Relaxed structures from a DFT study of interstitial O at the prismatic ⟨a⟩ edge dislocation in Ru (P63/mmc)

They can include metastable forms and reference structures, such as a clean host or a free molecule. Learned potentials proposed many of the starting structures, and made any amorphous part.

The defect in the perfect supercell (ORu256), relaxed in PBEsol with the first 38 atoms held:
257
Lattice="21.528 0 0 10.764 18.6438 0 0 0 8.4954" pbc="T T T"
Ru 9.417 3.883 0
Ru 8.071 6.214 0
Ru 10.762 6.214 0
Ru 14.799 8.544 0
Ru 25.563 8.544 0
Ru 18.835 10.874 0
Ru 21.526 10.874 0
Ru 20.181 13.205 0
Ru 20.181 17.866 0
Ru 9.42 0.778 2.124
Ru 9.42 5.439 2.124
Ru 5.384 7.769 2.124
Ru 13.457 7.769 2.124
Ru 17.493 10.1 2.124
Ru 20.184 10.1 2.124
Ru 22.875 10.1 2.124
Ru 18.839 12.43 2.124
Ru 21.53 12.43 2.124
Ru 20.184 14.761 2.124
Ru 9.417 3.883 4.248
Ru 8.071 6.214 4.248
Ru 10.762 6.214 4.248
Ru 14.799 8.544 4.248
Ru 25.563 8.544 4.248
Ru 18.835 10.874 4.248
Ru 21.526 10.874 4.248
Ru 20.181 13.205 4.248
Ru 20.181 17.866 4.248
Ru 9.42 0.778 6.372
Ru 9.42 5.439 6.372
Ru 5.384 7.769 6.372
Ru 13.457 7.769 6.372
Ru 17.493 10.1 6.372
Ru 20.184 10.1 6.372
Ru 22.875 10.1 6.372
Ru 18.839 12.43 6.372
Ru 21.53 12.43 6.372
Ru 20.184 14.761 6.372
Ru 2.695 1.556 0
Ru 5.385 1.554 0
Ru 8.072 1.554 0
Ru 10.761 1.554 0
Ru 13.448 1.554 0
Ru 16.138 1.557 0.001
Ru 4.038 3.887 0
Ru 6.728 3.884 0
Ru 12.105 3.884 0
Ru 14.795 3.886 0
Ru 17.487 3.891 -0.001
Ru 20.18 3.89 0.001
Ru 22.873 3.89 0
Ru 5.382 6.214 0
Ru 13.452 6.214 0
Ru 16.141 6.218 -0.001
Ru 18.833 6.22 0.001
Ru 21.528 6.221 0
Ru 24.221 6.217 0
Ru 6.726 8.543 0
Ru 9.416 8.542 0
Ru 12.107 8.543 0
Ru 17.489 8.546 0
Ru 20.18 8.546 0
Ru 22.871 8.546 0
Ru 8.069 10.87 0
Ru 10.763 10.87 0
Ru 13.455 10.87 -0.001
Ru 16.145 10.873 0
Ru 24.215 10.874 0
Ru 26.906 10.869 0
Ru 9.417 13.198 0.001
Ru 12.114 13.199 -0.001
Ru 14.803 13.2 0.001
Ru 17.491 13.204 0
Ru 22.87 13.204 0
Ru 25.558 13.2 0.001
Ru 28.249 13.201 0
Ru 13.459 15.532 0.002
Ru 16.151 15.534 0
Ru 18.836 15.534 0
Ru 21.524 15.534 0
Ru 24.21 15.534 0.001
Ru 26.9 15.531 0.001
Ru 14.806 17.864 0
Ru 17.495 17.867 0
Ru 22.865 17.867 0
Ru 25.556 17.864 0
O 30.942 17.864 1.49
Ru 1.358 0.785 2.116
Ru 4.045 0.779 2.122
Ru 6.734 0.779 2.124
Ru 12.107 0.779 2.124
Ru 14.796 0.778 2.122
Ru 17.485 0.783 2.115
Ru 2.697 3.114 2.122
Ru 5.388 3.111 2.124
Ru 8.076 3.11 2.124
Ru 10.765 3.11 2.124
Ru 13.452 3.111 2.124
Ru 16.144 3.114 2.122
Ru 18.82 3.126 2.121
Ru 21.547 3.128 2.122
Ru 4.041 5.443 2.124
Ru 6.731 5.439 2.124
Ru 12.11 5.44 2.124
Ru 14.8 5.442 2.124
Ru 17.486 5.455 2.124
Ru 20.184 5.453 2.123
Ru 22.883 5.456 2.124
Ru 8.076 7.769 2.124
Ru 10.766 7.768 2.124
Ru 16.146 7.771 2.124
Ru 18.839 7.774 2.124
Ru 21.529 7.774 2.124
Ru 24.222 7.772 2.124
Ru 6.728 10.096 2.124
Ru 9.42 10.095 2.124
Ru 12.113 10.096 2.124
Ru 14.803 10.097 2.124
Ru 25.565 10.098 2.124
Ru 8.072 12.425 2.122
Ru 10.769 12.425 2.122
Ru 13.467 12.416 2.124
Ru 16.152 12.428 2.124
Ru 24.217 12.428 2.124
Ru 26.9 12.415 2.125
Ru 12.117 14.736 2.122
Ru 28.25 14.736 2.121
Ru 9.421 14.751 2.115
Ru 14.814 14.754 2.123
Ru 17.497 14.758 2.124
Ru 22.871 14.758 2.124
Ru 25.554 14.754 2.124
Ru 13.482 17.097 2.122
Ru 16.166 17.089 2.124
Ru 18.841 17.091 2.123
Ru 21.527 17.091 2.124
Ru 24.202 17.089 2.125
Ru 26.886 17.099 2.121
Ru 20.184 0.965 2.236
Ru 10.928 16.998 2.237
Ru 29.435 16.995 2.239
Ru 2.701 1.56 4.25
Ru 5.388 1.555 4.247
Ru 8.073 1.554 4.248
Ru 10.76 1.553 4.248
Ru 13.444 1.556 4.247
Ru 16.132 1.559 4.249
Ru 4.041 3.889 4.247
Ru 6.728 3.885 4.248
Ru 12.105 3.885 4.248
Ru 14.792 3.889 4.247
Ru 17.48 3.901 4.248
Ru 22.881 3.899 4.247
Ru 5.382 6.215 4.248
Ru 13.451 6.215 4.248
Ru 16.139 6.221 4.248
Ru 18.834 6.22 4.248
Ru 21.527 6.22 4.248
Ru 24.224 6.221 4.248
Ru 6.725 8.542 4.248
Ru 9.417 8.541 4.248
Ru 12.108 8.542 4.248
Ru 17.489 8.547 4.248
Ru 20.181 8.547 4.248
Ru 22.872 8.546 4.248
Ru 8.069 10.866 4.247
Ru 10.764 10.866 4.247
Ru 13.457 10.866 4.248
Ru 16.146 10.873 4.248
Ru 24.215 10.873 4.248
Ru 26.904 10.865 4.248
Ru 9.416 13.192 4.25
Ru 12.118 13.188 4.248
Ru 14.803 13.201 4.248
Ru 17.492 13.204 4.248
Ru 22.869 13.204 4.248
Ru 25.558 13.2 4.248
Ru 28.244 13.188 4.248
Ru 16.15 15.533 4.248
Ru 18.837 15.535 4.248
Ru 21.523 15.535 4.248
Ru 24.21 15.534 4.248
Ru 14.817 17.866 4.247
Ru 17.5 17.868 4.248
Ru 22.861 17.867 4.248
Ru 25.542 17.866 4.248
Ru 18.795 1.587 4.261
Ru 21.565 1.59 4.259
Ru 20.181 3.899 4.255
Ru 10.772 15.484 4.261
Ru 13.467 15.528 4.255
Ru 26.893 15.527 4.256
Ru 29.587 15.482 4.261
Ru 12.16 17.881 4.259
Ru 28.201 17.883 4.261
Ru 30.944 17.866 4.261
Ru 20.186 0.854 6.294
Ru 10.832 17.055 6.294
Ru 29.536 17.053 6.296
Ru 1.361 0.786 6.373
Ru 4.046 0.781 6.373
Ru 6.733 0.779 6.373
Ru 12.107 0.778 6.372
Ru 14.796 0.781 6.372
Ru 17.477 0.787 6.375
Ru 2.699 3.114 6.373
Ru 5.387 3.111 6.372
Ru 8.076 3.11 6.372
Ru 10.765 3.109 6.372
Ru 13.454 3.11 6.371
Ru 16.142 3.113 6.373
Ru 18.83 3.126 6.371
Ru 21.539 3.127 6.372
Ru 4.041 5.442 6.373
Ru 6.731 5.439 6.372
Ru 12.11 5.44 6.372
Ru 14.799 5.442 6.372
Ru 20.184 5.448 6.374
Ru 17.488 5.45 6.371
Ru 22.881 5.451 6.372
Ru 8.075 7.768 6.372
Ru 10.766 7.768 6.372
Ru 16.146 7.771 6.372
Ru 18.839 7.774 6.372
Ru 21.53 7.774 6.372
Ru 24.222 7.772 6.373
Ru 6.727 10.096 6.372
Ru 9.42 10.097 6.372
Ru 12.112 10.096 6.372
Ru 14.803 10.098 6.372
Ru 25.565 10.098 6.372
Ru 8.074 12.423 6.372
Ru 10.767 12.423 6.373
Ru 13.464 12.42 6.371
Ru 16.151 12.428 6.372
Ru 24.217 12.428 6.372
Ru 26.904 12.42 6.372
Ru 9.42 14.742 6.376
Ru 12.122 14.745 6.371
Ru 28.245 14.745 6.371
Ru 14.81 14.757 6.375
Ru 17.497 14.759 6.372
Ru 22.872 14.759 6.372
Ru 25.557 14.756 6.374
Ru 13.477 17.09 6.372
Ru 16.16 17.09 6.372
Ru 18.841 17.091 6.373
Ru 21.528 17.091 6.372
Ru 24.208 17.09 6.372
Ru 26.892 17.089 6.371
Ru 30.946 17.867 8.124
Ru 18.839 1.569 8.471
Ru 21.524 1.569 8.474
Ru 10.777 15.531 8.472
Ru 29.583 15.53 8.472
Ru 12.12 17.856 8.474
Ru 28.24 17.855 8.472
